Relaxed structures: Ba6GaSb2

One point defect at a time was put into Ba6GaSb2: Sb vacancy; B interstitial; O interstitial. The perfect cell has 27 atoms. Its lattice was held, and the atoms relaxed.

Ba6GaSb2 (P31m), relaxed in r2SCAN:
{"group": "P31m", "cell": {"a": 9.132, "c": 5.269}, "sites": [["Ba", "3c", 0, 0.4234, 0.9999], ["Ba", "3c", 0, 0.7497, 0.4999], ["Ga", "1a", 0, 0, 0.0004], ["Sb", "2b", "1/3", "2/3", 0.5]]}

Ba6GaSb2 (P31m), relaxed in PBEsol:
{"group": "P31m", "cell": {"a": 8.965, "c": 5.138}, "sites": [["Ba", "3c", 0, 0.4276, 0.9999], ["Ba", "3c", 0, 0.7515, 0.4999], ["Ga", "1a", 0, 0, 0.0008], ["Sb", "2b", "1/3", "2/3", 0.4999]]}

A neutral Sb vacancy in Ba6GaSb2 (P31m), 27-atom cell, relaxed in r2SCAN:
{"group": "R3", "cell": {"a": 15.817, "c": 15.806}, "sites": [["Ba", "9b", 0.0777, 0.8418, 0.5038], ["Ba", "9b", 0.0804, 0.8316, 0.8327], ["Ba", "9b", 0.0816, 0.5807, 0.8297], ["Ba", "9b", 0.1898, 0.4621, 0.3425], ["Ba", "9b", 0.1916, 0.4681, 0.9921], ["Ba", "9b", 0.1932, 0.473, 0.665], ["Ga", "9b", 0.0039, 0.6623, 0], ["Sb", "3a", 0, 0, 0.1649], ["Sb", "3a", 0, 0, 0.8346], ["Sb", "9b", 0.0019, 0.3334, 0.501]]}

A neutral Sb vacancy in Ba6GaSb2 (P31m), 27-atom cell, relaxed in PBEsol:
{"group": "R3", "cell": {"a": 15.528, "c": 15.414}, "sites": [["Ba", "9b", 0.0777, 0.838, 0.1708], ["Ba", "9b", 0.0809, 0.831, 0.4999], ["Ba", "9b", 0.0828, 0.5827, 0.4957], ["Ba", "9b", 0.1891, 0.4641, 0.0092], ["Ba", "9b", 0.19, 0.47, 0.659], ["Ba", "9b", 0.1914, 0.4745, 0.3315], ["Ga", "9b", 0.0038, 0.6618, 0.6668], ["Sb", "3a", 0, 0, 0.5004], ["Sb", "3a", 0, 0, 0.832], ["Sb", "9b", 0.0005, 0.3315, 0.1675]]}

A neutral B interstitial in Ba6GaSb2 (P31m), 27-atom cell, relaxed in r2SCAN:
28
Lattice="9.1321 0 5.2687 -4.5661 7.9087 5.2687 -4.5661 -7.9087 5.2687" pbc="T T T"
Ba 1.142 -1.994 2.683
Ba -1.923 -3.333 5.23
Ba 3.835 -0.009 5.23
Ga -0.076 0.118 5.218
Ba -1.913 3.299 5.262
Ga -4.48 7.745 5.269
Ba 1.197 -2.089 7.661
Ba -3.47 -5.92 7.812
Sb -0.043 -5.328 7.826
Sb 4.622 -2.634 7.826
Ba 6.849 0.038 7.812
Sb -4.509 -2.627 7.893
Ba -2.318 0.022 7.854
Ba 1.126 2.011 7.854
Sb -4.601 2.62 7.885
Sb 4.517 2.584 7.893
Sb 0.018 5.287 7.885
B 0.874 -1.53 10.417
Ba 2.428 -4.22 10.47
Ba -1.76 -3.243 10.474
Ba 3.674 -0.105 10.474
Ba -5.276 -0.035 10.531
Ga -0.156 0.255 10.548
Ba -1.878 3.237 10.486
Ba 2.655 4.544 10.531
Ba 1.2 -2.093 13.217
Ba -2.289 0.022 13.236
Ba 1.112 1.986 13.236

A neutral B interstitial in Ba6GaSb2 (P31m), 27-atom cell, relaxed in PBEsol:
28
Lattice="8.9652 0 5.138 -4.4826 7.7641 5.138 -4.4826 -7.7641 5.138" pbc="T T T"
Ba 1.115 -1.946 2.608
Ba -1.903 -3.293 5.099
Ba 3.79 -0.006 5.099
Ga -0.068 0.104 5.084
Ba -1.887 3.253 5.136
Ga -4.42 7.64 5.143
Ba 1.172 -2.045 7.454
Ba -3.401 -5.814 7.626
Sb -0.032 -5.225 7.636
Sb 4.528 -2.592 7.636
Ba -2.279 0.025 7.647
Ba 6.722 0.031 7.626
Ba 1.104 1.979 7.648
Sb -4.428 -2.58 7.702
Sb 4.436 2.538 7.702
Sb -4.521 2.576 7.682
Sb 0.016 5.195 7.682
Ba 2.399 -4.17 10.224
Ba -1.737 -3.205 10.216
B 0.866 -1.515 10.175
Ba 3.631 -0.107 10.216
Ba -1.858 3.204 10.214
Ba -5.162 -0.024 10.267
Ga -0.157 0.256 10.27
Ba 2.588 4.452 10.268
Ba 1.177 -2.054 12.924
Ba -2.24 0.018 12.902
Ba 1.092 1.941 12.902

A neutral O interstitial in Ba6GaSb2 (P31m), 27-atom cell, relaxed in r2SCAN:
28
Lattice="9.1321 0 5.2687 -4.5661 7.9087 5.2687 -4.5661 -7.9087 5.2687" pbc="T T T"
Ba -2.18 0.006 2.659
Ba 4.074 0.034 5.23
Ba -1.798 -3.245 5.336
Ga 0.059 -0.038 5.289
Ba -1.869 3.287 5.291
Sb -4.529 -2.723 7.772
Ba 1.312 2.02 7.813
Ba -3.333 -5.949 7.894
Sb 0.076 -5.206 7.9
Sb 4.698 -2.627 7.887
Ba 1.312 -1.894 7.944
Sb 4.705 2.674 7.863
Ba -3.385 5.918 7.915
Sb -4.424 2.65 7.95
Sb 0.006 5.247 8.023
Ba -2.173 0.023 8.268
Ba 2.71 -4.633 10.488
Ba -2.116 -3.054 10.519
O -2.903 -0.711 10.527
Ba -5.242 -0.135 10.539
Ga 0.61 0.268 10.544
Ba 2.72 4.576 10.494
Ga 4.474 7.843 10.515
Ba 4.059 0.044 10.576
Ba -1.788 3.433 10.572
Ba -2.202 0.045 12.798
Ba 1.249 -1.95 13.116
Ba 1.312 2.009 13.273

A neutral O interstitial in Ba6GaSb2 (P31m), 27-atom cell, relaxed in PBEsol:
28
Lattice="8.9652 0 5.138 -4.4826 7.7641 5.138 -4.4826 -7.7641 5.138" pbc="T T T"
Ba -2.133 0.008 2.588
Ba 4.014 0.028 5.11
Ba -1.783 -3.208 5.195
Ga 0.052 -0.03 5.157
Ba -1.837 3.265 5.154
Sb -4.444 -2.662 7.598
Ba 1.282 1.982 7.601
Ba -3.284 -5.847 7.701
Sb 0.064 -5.104 7.712
Sb 4.612 -2.583 7.693
Ba 1.287 -1.862 7.723
Sb 4.613 2.627 7.662
Ba -3.323 5.81 7.731
Sb -4.355 2.599 7.751
Sb 0.012 5.155 7.812
Ba -2.134 0.025 8.016
Ba 2.65 -4.504 10.231
Ba 2.656 4.449 10.241
Ba -2.025 -3.009 10.257
O -2.813 -0.681 10.268
Ba -5.142 -0.117 10.285
Ba 4 0.036 10.301
Ga 0.568 0.247 10.277
Ba -1.767 3.347 10.307
Ga 4.406 7.689 10.259
Ba -2.161 0.055 12.527
Ba 1.223 -1.912 12.802
Ba 1.278 1.961 12.957
